Relaxed point defects in Si18C20N4Al5P (Pm)

Each is one defect in a periodic cell, named by the atoms that it adds and removes. Nearby atoms may have rearranged, and its site needn't be the most stable one. Unless it was free, the lattice is the bulk crystal's, which may come from another functional.

One interstitial Si atom (Al20C80N16P4Si73, charge +3, atomic moments summing to 0.2 μB), loosely relaxed in r2SCAN:
193
Lattice="10.6704 -6.1731 -0.0008 10.6704 6.1731 -0.0008 -0.0091 0 15.1187" pbc="T T T"
C 8.005 -4.631 1.877
C 13.337 -4.627 1.885
C 10.666 -3.087 1.875
C 16.001 -3.086 1.888
C 8.003 -1.544 1.891
C 13.337 -1.54 1.881
C 0.003 0 1.882
C 5.337 -0.001 1.895
C 10.676 -0.001 1.888
C 16.01 -0.001 1.882
C 8.003 1.543 1.891
C 13.338 1.54 1.881
C 10.666 3.086 1.875
C 16.001 3.084 1.887
C 8.005 4.63 1.877
C 13.337 4.627 1.885
Si 9.782 -4.631 2.483
Si 7.11 -3.093 2.478
Si 12.439 -3.08 2.474
Si 4.443 -1.546 2.485
Si 9.785 -1.544 2.485
Si 15.113 -1.539 2.483
Si 1.781 -0.001 2.483
Si 7.118 -0.001 2.493
Si 12.455 -0.001 2.491
Si 17.792 -0.001 2.484
Si 4.443 1.543 2.486
Si 9.785 1.542 2.484
Si 15.113 1.537 2.483
Si 7.11 3.091 2.478
Si 12.439 3.079 2.474
Si 9.782 4.629 2.483
N 12.425 -3.076 4.246
N 12.425 3.073 4.246
N 9.781 -4.63 4.261
N 7.098 -3.094 4.252
N 4.44 -1.542 4.275
N 9.78 -1.543 4.262
N 15.109 -1.54 4.259
N 1.795 -0.002 4.263
N 7.12 -0.002 4.289
N 12.466 -0.001 4.267
N 17.802 -0.002 4.262
N 4.44 1.538 4.276
N 9.78 1.54 4.262
N 15.11 1.537 4.259
N 7.097 3.09 4.252
N 9.781 4.627 4.261
Al 13.313 -4.6 4.929
Al 15.989 -3.072 4.932
Al 8.008 -1.568 4.938
Al 5.34 -0.002 4.936
Al 8.008 1.565 4.937
Al 15.99 3.07 4.932
Al 13.314 4.597 4.928
Al 8.004 -4.623 4.96
Al 10.654 -3.086 4.959
Al 13.331 -1.552 4.962
Al 0.01 -0.001 4.956
Al 10.687 -0.001 4.96
Al 16.021 -0.001 4.954
Al 13.331 1.55 4.961
Al 10.654 3.083 4.959
Al 8.003 4.62 4.959
C 7.992 -4.514 6.927
C 13.295 -4.479 6.902
C 15.896 -3.054 6.94
C 8.016 -1.667 6.913
C 13.322 -1.657 6.928
C 0.116 -0.001 6.888
C 10.778 -0.001 6.89
C 16.113 -0.001 6.885
C 8.017 1.663 6.913
C 13.322 1.654 6.927
C 15.896 3.052 6.939
C 7.992 4.512 6.926
C 13.295 4.477 6.901
C 10.572 -3.083 6.958
C 5.422 0 6.954
C 10.572 3.082 6.958
Si 6.275 -1.683 7.389
Al 3.355 -0.001 7.403
Si 6.275 1.682 7.391
Si 11.524 -4.615 7.525
P 8.873 -3.103 7.516
P 14.18 -3.071 7.511
Si 11.551 -1.541 7.534
Si 16.899 -1.52 7.53
Al 8.933 -0.001 7.538
Al 14.25 -0.001 7.541
Al 19.591 0 7.541
Si 11.551 1.539 7.534
Si 16.898 1.519 7.53
P 8.872 3.102 7.516
P 14.18 3.069 7.509
Si 11.524 4.615 7.525
Si 5.299 0.001 8.761
C 11.562 -4.629 9.433
C 8.878 -3.078 9.375
C 14.2 -3.062 9.375
C 16.882 -1.554 9.437
C 6.189 -1.482 9.432
C 11.554 -1.541 9.441
C 6.189 1.483 9.433
C 11.556 1.541 9.44
C 16.883 1.554 9.437
C 8.878 3.076 9.374
C 14.201 3.062 9.374
C 11.562 4.63 9.433
C 3.619 0 9.501
C 8.921 0 9.518
C 14.217 0.001 9.522
C 19.555 0.001 9.521
Si 9.771 -4.649 10.063
Si 7.122 -3.113 10.066
Si 12.416 -3.073 10.062
Si 9.794 -1.536 10.067
Si 15.105 -1.507 10.067
Si 1.747 0.002 10.072
Si 12.451 0 10.077
Si 17.794 0.001 10.078
Si 9.795 1.537 10.067
Si 15.106 1.509 10.067
Si 7.122 3.115 10.067
Si 12.416 3.075 10.061
Si 9.771 4.652 10.063
Si 4.354 -1.659 10.175
Si 7.268 0.001 10.202
Si 4.353 1.661 10.175
C 9.781 -4.614 11.966
C 7.115 -3.077 11.954
C 12.455 -3.082 11.963
C 4.441 -1.563 12.01
C 9.78 -1.553 11.972
C 15.112 -1.554 11.971
C 1.783 0.002 11.962
C 7.106 0.002 12.03
C 12.433 0.002 11.98
C 17.767 0.002 11.978
C 4.441 1.568 12.01
C 9.78 1.556 11.972
C 15.112 1.558 11.97
C 7.115 3.082 11.954
C 12.455 3.086 11.962
C 9.781 4.619 11.966
Si 11.556 -4.619 12.581
Si 8.897 -3.084 12.591
Si 14.212 -3.06 12.619
Si 6.227 -1.556 12.616
Si 11.557 -1.54 12.588
Si 16.886 -1.539 12.586
Si 3.542 0.002 12.604
Si 8.914 0.002 12.606
Si 14.215 0.002 12.576
Si 19.557 0.002 12.571
Si 11.557 1.543 12.588
Si 16.886 1.543 12.587
Si 6.228 1.56 12.616
Si 8.898 3.087 12.591
Si 14.212 3.064 12.619
Si 11.556 4.623 12.581
C 11.555 -4.629 14.479
C 8.881 -3.085 14.484
C 14.216 -3.081 14.499
C 6.217 -1.547 14.498
C 11.553 -1.544 14.485
C 16.889 -1.546 14.483
C 3.552 0.001 14.489
C 8.892 0.001 14.495
C 14.222 0.001 14.479
C 19.558 0.001 14.474
C 6.218 1.549 14.498
C 11.553 1.546 14.485
C 16.888 1.548 14.483
C 8.882 3.087 14.484
C 14.216 3.083 14.498
C 11.555 4.631 14.479
Si 7.997 -4.632 15.091
Si 13.328 -4.626 15.099
Si 10.661 -3.086 15.092
Si 15.995 -3.08 15.104
Si 8 -1.543 15.104
Si 13.328 -1.536 15.099
Si -0.007 0 15.091
Si 5.33 0 15.105
Si 10.671 0 15.102
Si 15.999 0 15.092
Si 8 1.545 15.103
Si 13.328 1.537 15.099
Si 10.662 3.087 15.092
Si 15.995 3.081 15.104
Si 7.997 4.633 15.091
Si 13.327 4.627 15.099

One interstitial P atom (Al20C80N16P5Si72, charge +5), relaxed in r2SCAN:
193
Lattice="10.6704 -6.1731 -0.0008 10.6704 6.1731 -0.0008 -0.0091 0 15.1187" pbc="T T T"
C 8.014 -4.621 1.883
C 5.353 -3.085 1.878
C 10.679 -3.073 1.884
C 16.023 -3.073 1.876
C 2.688 -1.539 1.934
C 8.017 -1.533 1.895
C 13.356 -1.532 1.884
C 0.016 0.008 1.929
C 5.364 0.007 1.883
C 10.689 0.007 1.896
C 16.024 0.008 1.891
C 8.017 1.549 1.895
C 13.356 1.548 1.885
C 2.688 1.554 1.935
C 10.679 3.088 1.885
C 8.014 4.636 1.882
Si 9.779 -4.601 2.468
Si 7.127 -3.078 2.476
Si 12.445 -3.051 2.46
Si 4.498 -1.54 2.458
Si 9.792 -1.528 2.489
Si 15.135 -1.533 2.48
Si 1.796 0.007 2.472
Si 7.14 0.008 2.498
Si 12.469 0.007 2.486
Si 17.804 0.007 2.484
Si 9.792 1.542 2.489
Si 15.135 1.548 2.481
Si 4.5 1.556 2.456
Si 7.127 3.093 2.476
Si 12.446 3.067 2.461
Si 9.779 4.617 2.468
N 9.764 -4.586 4.26
N 7.117 -3.074 4.256
N 12.432 -3.042 4.26
N 4.525 -1.545 4.256
N 9.792 -1.53 4.274
N 15.131 -1.54 4.268
N 7.136 0.007 4.3
N 12.483 0.008 4.274
N 17.821 0.007 4.269
N 9.792 1.543 4.274
N 4.526 1.56 4.254
N 15.131 1.554 4.268
N 7.117 3.089 4.255
N 12.432 3.057 4.261
N 9.764 4.601 4.26
N 1.819 0.006 4.374
Al 13.461 -4.457 4.77
Al 13.462 4.47 4.78
Al 21.154 0.007 4.851
Al 7.98 -4.595 4.964
Al 5.373 -3.11 4.964
Al 10.652 -3.056 4.963
Al 16.044 -3.049 4.963
Al 8.018 -1.55 4.962
Al 13.359 -1.519 4.961
Al 5.375 0.008 4.956
Al 10.699 0.007 4.964
Al 16.038 0.007 4.955
Al 13.36 1.534 4.961
Al 8.018 1.565 4.962
Al 10.651 3.07 4.963
Al 7.98 4.609 4.963
Al 1.84 0.012 6.234
C 7.995 -4.499 6.929
C 13.327 -1.708 6.924
C 7.981 -1.634 6.931
C 0.101 0.007 6.885
C 10.806 0.007 6.896
C 16.12 0.007 6.887
C 7.982 1.649 6.931
C 13.328 1.723 6.925
C 7.996 4.515 6.928
C 10.575 -3.061 6.968
C 15.925 -3.084 6.965
C 2.745 -1.512 6.975
C 5.339 0.007 6.977
C 2.748 1.53 6.973
C 10.576 3.075 6.967
C 15.926 3.101 6.966
P 8.832 -3.069 7.543
P 8.833 3.085 7.543
P 14.251 -3.045 7.561
Si 6.246 -1.579 7.592
Si 11.564 -1.523 7.568
Si 16.901 -1.521 7.557
Al 8.937 0.008 7.562
Al 14.27 0.007 7.557
Al 19.515 0.008 7.572
Si 11.564 1.537 7.568
Si 16.9 1.536 7.557
Si 6.246 1.597 7.591
P 14.253 3.058 7.563
Si 11.432 -4.534 7.681
P 3.728 0.01 7.677
Si 11.439 4.548 7.68
C 8.887 -3.076 9.389
C 14.221 -3.09 9.383
C 16.897 -1.534 9.45
C 3.579 0.009 9.432
C 16.897 1.549 9.45
C 8.888 3.091 9.389
C 14.222 3.106 9.384
C 11.553 -4.618 9.492
C 6.235 -1.535 9.462
C 11.562 -1.534 9.455
C 8.899 0.008 9.531
C 14.221 0.007 9.523
C 19.57 0.007 9.531
C 11.563 1.549 9.455
C 6.235 1.551 9.462
C 11.554 4.633 9.493
Si 9.751 -4.632 10.108
Si 7.109 -3.089 10.081
Si 12.439 -3.053 10.092
Si 4.484 -1.561 10.092
Si 9.782 -1.516 10.084
Si 15.126 -1.505 10.079
Si 1.761 0.008 10.099
Si 7.145 0.008 10.099
Si 12.459 0.007 10.095
Si 17.792 0.008 10.094
Si 9.782 1.531 10.083
Si 15.126 1.521 10.079
Si 4.485 1.579 10.091
Si 7.11 3.105 10.08
Si 12.439 3.069 10.092
Si 9.752 4.647 10.108
C 9.785 -4.609 11.993
C 7.127 -3.079 11.972
C 12.463 -3.076 11.976
C 15.12 -1.55 11.975
C 4.446 -1.537 11.97
C 9.787 -1.549 11.981
C 1.788 0.008 11.976
C 7.11 0.009 11.989
C 12.441 0.008 11.989
C 17.779 0.009 11.989
C 4.445 1.554 11.969
C 9.787 1.565 11.981
C 15.12 1.567 11.976
C 7.128 3.096 11.972
C 12.463 3.092 11.976
C 9.785 4.625 11.993
Si 11.564 -4.613 12.594
Si 8.898 -3.072 12.605
Si 14.232 -3.075 12.599
Si 6.238 -1.535 12.59
Si 11.56 -1.532 12.595
Si 16.9 -1.537 12.59
Si 3.562 0.009 12.594
Si 8.899 0.008 12.584
Si 14.226 0.008 12.579
Si 19.562 0.008 12.593
Si 11.56 1.548 12.595
Si 6.238 1.552 12.59
Si 16.899 1.554 12.59
Si 8.898 3.088 12.605
Si 14.231 3.092 12.6
Si 11.564 4.629 12.595
C 11.568 -4.622 14.5
C 8.893 -3.077 14.498
C 14.232 -3.082 14.498
C 6.23 -1.539 14.487
C 11.566 -1.536 14.492
C 16.9 -1.535 14.486
C 3.565 0.008 14.498
C 8.9 0.008 14.489
C 14.237 0.009 14.483
C 19.571 0.008 14.497
C 6.23 1.555 14.486
C 11.566 1.552 14.493
C 16.9 1.552 14.487
C 8.894 3.093 14.498
C 14.232 3.098 14.498
C 11.568 4.638 14.5
Si 8.005 -4.62 15.093
Si 5.345 -3.082 15.09
Si 10.67 -3.071 15.091
Si 16.015 -3.074 15.088
Si 2.674 -1.536 15.099
Si 8.01 -1.531 15.098
Si 13.344 -1.53 15.089
Si 0.006 0.008 15.098
Si 5.353 0.008 15.085
Si 10.677 0.008 15.098
Si 16.013 0.008 15.092
Si 8.009 1.547 15.097
Si 13.344 1.547 15.09
Si 2.675 1.552 15.099
Si 10.671 3.087 15.092
Si 8.005 4.636 15.092

One interstitial P atom (Al20C80N16P5Si72, charge +4, atomic moments summing to 0.3 μB), loosely relaxed in r2SCAN:
193
Lattice="10.6704 -6.1731 -0.0008 10.6704 6.1731 -0.0008 -0.0091 0 15.1187" pbc="T T T"
C 8.014 -4.621 1.881
C 5.352 -3.083 1.879
C 10.678 -3.074 1.883
C 16.022 -3.075 1.878
C 2.687 -1.537 1.926
C 8.017 -1.534 1.894
C 13.357 -1.532 1.88
C 0.019 0.007 1.926
C 5.361 0.007 1.888
C 10.689 0.007 1.896
C 16.024 0.008 1.89
C 8.017 1.549 1.894
C 13.357 1.548 1.881
C 2.686 1.553 1.926
C 10.679 3.089 1.884
C 8.014 4.637 1.881
Si 9.78 -4.604 2.472
Si 7.126 -3.079 2.479
Si 12.447 -3.054 2.46
Si 4.492 -1.541 2.464
Si 9.792 -1.529 2.493
Si 15.134 -1.534 2.483
Si 1.798 0.007 2.484
Si 7.139 0.007 2.5
Si 12.47 0.007 2.486
Si 17.805 0.007 2.486
Si 9.792 1.543 2.492
Si 15.134 1.548 2.483
Si 4.492 1.555 2.464
Si 7.126 3.093 2.478
Si 12.448 3.069 2.46
Si 9.78 4.619 2.472
N 9.762 -4.592 4.259
N 7.114 -3.075 4.256
N 12.433 -3.039 4.252
N 4.512 -1.545 4.26
N 9.792 -1.534 4.275
N 15.13 -1.541 4.268
N 7.135 0.007 4.298
N 12.482 0.007 4.272
N 17.819 0.007 4.269
N 9.792 1.547 4.274
N 4.512 1.559 4.26
N 15.13 1.555 4.268
N 7.114 3.089 4.255
N 12.433 3.054 4.252
N 9.762 4.605 4.259
N 1.826 0.005 4.369
Al 13.443 -4.458 4.799
Al 13.445 4.471 4.803
Al 21.168 0.007 4.867
Al 7.98 -4.595 4.97
Al 5.369 -3.105 4.971
Al 10.659 -3.066 4.972
Al 16.04 -3.054 4.97
Al 8.016 -1.551 4.969
Al 13.356 -1.522 4.964
Al 5.372 0.007 4.965
Al 10.698 0.006 4.967
Al 16.036 0.007 4.959
Al 13.356 1.536 4.964
Al 8.017 1.565 4.968
Al 10.658 3.079 4.97
Al 7.98 4.609 4.968
Al 1.839 0.011 6.254
C 7.992 -4.5 6.933
C 13.323 -1.712 6.925
C 7.982 -1.635 6.934
C 0.085 0.006 6.893
C 10.804 0.008 6.897
C 16.117 0.007 6.889
C 7.983 1.649 6.934
C 13.324 1.725 6.925
C 7.992 4.515 6.931
C 10.565 -3.055 6.967
C 15.922 -3.085 6.968
C 2.75 -1.508 6.984
C 5.364 0.006 6.972
C 2.751 1.523 6.986
C 10.566 3.07 6.967
C 15.921 3.099 6.97
P 8.833 -3.067 7.545
P 8.833 3.083 7.545
P 14.248 -3.058 7.564
Si 6.243 -1.579 7.583
Si 11.56 -1.527 7.563
Si 16.896 -1.524 7.555
Al 8.936 0.007 7.563
Al 14.264 0.007 7.555
Al 19.523 0.007 7.576
Si 11.56 1.542 7.563
Si 16.896 1.539 7.554
Si 6.242 1.593 7.583
P 14.248 3.072 7.564
Si 11.417 -4.538 7.66
P 3.77 0.011 7.702
Si 11.417 4.555 7.663
C 8.886 -3.079 9.391
C 14.223 -3.09 9.385
C 16.897 1.55 9.45
C 8.887 3.094 9.391
C 14.224 3.106 9.385
C 11.556 -4.618 9.483
C 6.234 -1.536 9.461
C 11.561 -1.536 9.454
C 16.896 -1.534 9.45
C 3.583 0.007 9.455
C 8.899 0.007 9.533
C 14.221 0.008 9.523
C 19.567 0.008 9.535
C 6.235 1.551 9.461
C 11.562 1.551 9.454
C 11.557 4.635 9.484
Si 9.757 -4.632 10.097
Si 7.11 -3.087 10.078
Si 12.441 -3.059 10.085
Si 4.479 -1.559 10.089
Si 9.781 -1.518 10.079
Si 15.124 -1.507 10.074
Si 1.77 0.009 10.09
Si 7.143 0.008 10.095
Si 12.457 0.008 10.09
Si 17.792 0.009 10.09
Si 9.781 1.533 10.078
Si 15.124 1.524 10.073
Si 4.479 1.575 10.088
Si 7.11 3.103 10.077
Si 12.442 3.076 10.085
Si 9.757 4.649 10.097
C 9.788 -4.609 11.989
C 7.129 -3.079 11.972
C 12.466 -3.076 11.973
C 4.451 -1.538 11.973
C 9.789 -1.549 11.98
C 15.122 -1.548 11.973
C 1.791 0.009 11.972
C 7.111 0.009 11.99
C 12.442 0.009 11.987
C 17.78 0.009 11.988
C 4.451 1.557 11.972
C 9.789 1.566 11.979
C 15.122 1.567 11.973
C 7.129 3.097 11.971
C 12.465 3.093 11.973
C 9.788 4.627 11.988
Si 11.567 -4.614 12.59
Si 8.9 -3.074 12.601
Si 14.234 -3.075 12.596
Si 6.239 -1.536 12.59
Si 11.562 -1.533 12.591
Si 16.901 -1.536 12.588
Si 3.565 0.009 12.59
Si 8.9 0.009 12.58
Si 14.228 0.009 12.575
Si 19.565 0.009 12.587
Si 6.24 1.553 12.59
Si 11.562 1.55 12.592
Si 16.901 1.554 12.588
Si 8.9 3.091 12.601
Si 14.234 3.093 12.596
Si 11.567 4.631 12.59
C 11.569 -4.621 14.497
C 8.895 -3.077 14.496
C 14.234 -3.081 14.495
C 6.231 -1.538 14.489
C 11.567 -1.536 14.49
C 16.901 -1.535 14.486
C 3.567 0.009 14.496
C 8.902 0.009 14.488
C 14.238 0.009 14.48
C 19.573 0.009 14.494
C 6.231 1.555 14.488
C 11.566 1.553 14.491
C 16.9 1.552 14.486
C 8.895 3.094 14.495
C 14.234 3.098 14.495
C 11.569 4.638 14.497
Si 8.006 -4.621 15.092
Si 5.345 -3.082 15.091
Si 10.672 -3.072 15.091
Si 2.676 -1.536 15.097
Si 8.011 -1.532 15.097
Si 13.346 -1.53 15.087
Si 0.008 0.008 15.098
Si 5.353 0.008 15.09
Si 10.678 0.008 15.098
Si 16.014 0.008 15.092
Si 8.011 1.548 15.097
Si 13.345 1.546 15.088
Si 2.676 1.552 15.097
Si 5.345 3.099 15.091
Si 10.672 3.089 15.092
Si 8.006 4.637 15.092

N in place of one Al atom (Al19C80N17P4Si72, charge +2), loosely relaxed in r2SCAN:
192
Lattice="10.6704 -6.1731 -0.0008 10.6704 6.1731 -0.0008 -0.0091 0 15.1187" pbc="T T T"
C 8.002 -4.63 1.878
C 5.331 -3.085 1.876
C 10.67 -3.089 1.884
C 13.337 -1.551 1.889
C 2.669 -1.541 1.875
C 7.998 -1.539 1.891
C 0.003 0 1.879
C 5.333 0 1.882
C 10.677 -0.001 1.889
C 16.007 0 1.884
C 2.669 1.541 1.875
C 7.998 1.539 1.891
C 13.337 1.55 1.888
C 5.331 3.085 1.876
C 10.67 3.088 1.883
C 8.002 4.629 1.878
Si 9.778 -4.632 2.481
Si 7.107 -3.089 2.478
Si 12.446 -3.1 2.489
Si 4.445 -1.544 2.479
Si 9.78 -1.543 2.487
Si 15.118 -1.545 2.483
Si 1.784 -0.001 2.478
Si 7.103 -0.001 2.505
Si 12.46 0 2.493
Si 17.79 -0.001 2.483
Si 4.445 1.543 2.479
Si 9.781 1.541 2.486
Si 15.118 1.544 2.483
Si 7.107 3.088 2.478
Si 12.446 3.099 2.488
Si 9.778 4.631 2.48
N 9.776 -4.632 4.259
N 7.096 -3.088 4.253
N 12.441 -3.123 4.282
N 4.444 -1.548 4.265
N 9.779 -1.542 4.268
N 15.118 -1.548 4.262
N 1.793 -0.001 4.262
N 7.087 -0.001 4.311
N 12.481 -0.001 4.279
N 17.801 -0.001 4.261
N 4.445 1.546 4.266
N 9.779 1.541 4.267
N 15.118 1.546 4.262
N 7.096 3.087 4.253
N 12.441 3.121 4.281
N 9.776 4.631 4.258
Al 0.004 -0.001 4.949
Al 7.997 -4.619 4.959
Al 10.65 -3.093 4.959
Al 15.998 -3.081 4.96
Al 7.995 -1.56 4.961
Al 13.343 -1.578 4.959
Al 2.687 -1.516 4.976
Al 5.287 -0.001 4.987
Al 10.692 -0.001 4.965
Al 16.021 0 4.953
Al 2.687 1.514 4.977
Al 7.995 1.559 4.961
Al 13.343 1.577 4.959
Al 10.649 3.091 4.958
Al 15.998 3.08 4.96
Al 7.997 4.618 4.959
C 7.981 -4.513 6.921
C 13.32 -1.773 6.922
C 7.954 -1.627 6.923
C 0.097 -0.001 6.881
C 10.812 -0.001 6.895
C 16.102 0 6.882
C 7.955 1.627 6.923
C 13.319 1.77 6.922
C 7.981 4.512 6.921
C 10.59 -3.097 6.953
C 15.926 -3.086 6.965
C 2.798 -1.413 7.033
C 5.139 0 7.022
C 2.8 1.41 7.034
C 10.589 3.095 6.953
C 15.925 3.086 6.965
P 8.834 -3.089 7.521
Si 11.556 -1.564 7.547
Si 16.891 -1.532 7.541
Al 8.932 0 7.548
Al 14.247 0 7.539
Al 19.571 0 7.542
Si 16.891 1.533 7.541
Si 11.555 1.563 7.547
P 8.835 3.089 7.522
Si 11.549 -4.677 7.569
P 14.251 -3.138 7.569
Si 6.178 -1.563 7.581
N 3.592 0.001 7.615
Si 6.178 1.563 7.581
P 14.249 3.137 7.568
Si 11.548 4.675 7.569
C 3.562 0.001 9.236
C 11.547 -4.627 9.443
C 8.878 -3.084 9.374
C 14.222 -3.089 9.389
C 11.553 -1.545 9.443
C 16.886 -1.538 9.441
C 11.553 1.544 9.443
C 16.886 1.54 9.441
C 8.877 3.084 9.375
C 14.223 3.089 9.389
C 11.547 4.627 9.443
C 6.228 -1.544 9.453
C 8.893 0 9.523
C 14.209 -0.001 9.511
C 19.553 0 9.52
C 6.228 1.543 9.453
Si 4.455 -1.542 10.016
Si 1.763 0.001 10.014
Si 4.456 1.544 10.017
Si 9.761 -4.644 10.063
Si 7.1 -3.097 10.059
Si 12.426 -3.08 10.057
Si 9.775 -1.529 10.064
Si 15.114 -1.518 10.063
Si 7.134 0 10.077
Si 12.445 0 10.074
Si 17.786 0.001 10.074
Si 9.775 1.529 10.064
Si 15.114 1.518 10.062
Si 7.098 3.098 10.06
Si 12.426 3.08 10.056
Si 9.761 4.645 10.062
C 4.427 -1.531 11.923
C 1.787 0.001 11.927
C 4.428 1.533 11.924
C 9.775 -4.617 11.966
C 7.113 -3.087 11.96
C 12.45 -3.084 11.953
C 9.775 -1.557 11.97
C 15.109 -1.555 11.965
C 7.101 0.001 11.974
C 12.429 0 11.979
C 17.764 0.001 11.978
C 9.775 1.558 11.97
C 15.108 1.556 11.965
C 7.114 3.088 11.96
C 12.449 3.085 11.952
C 9.775 4.617 11.965
Si 11.555 -4.625 12.56
Si 8.887 -3.085 12.588
Si 14.219 -3.088 12.568
Si 6.218 -1.54 12.564
Si 11.55 -1.544 12.58
Si 16.886 -1.544 12.58
Si 3.547 0.001 12.563
Si 8.887 0 12.571
Si 14.213 0 12.572
Si 19.551 0 12.567
Si 6.218 1.541 12.565
Si 11.55 1.544 12.58
Si 16.886 1.545 12.58
Si 8.887 3.085 12.589
Si 14.218 3.089 12.567
Si 11.556 4.625 12.56
C 11.554 -4.632 14.468
C 8.881 -3.086 14.488
C 14.219 -3.091 14.471
C 6.21 -1.544 14.471
C 11.552 -1.547 14.483
C 16.885 -1.545 14.481
C 3.55 0 14.464
C 8.886 0 14.48
C 14.219 0 14.482
C 19.555 0 14.475
C 6.211 1.545 14.472
C 11.552 1.547 14.483
C 16.885 1.545 14.481
C 8.881 3.086 14.488
C 14.219 3.092 14.47
C 11.554 4.632 14.468
Si 5.325 -3.086 15.085
Si 10.662 -3.088 15.089
Si 2.66 -1.542 15.081
Si 7.991 -1.54 15.09
Si 13.329 -1.546 15.089
Si 18.664 -1.542 15.088
Si -0.008 0 15.082
Si 5.326 0 15.083
Si 10.665 0 15.092
Si 15.997 0 15.09
Si 2.66 1.541 15.081
Si 7.992 1.539 15.091
Si 13.329 1.547 15.089
Si 18.663 1.542 15.088
Si 5.325 3.086 15.086
Si 10.662 3.088 15.089
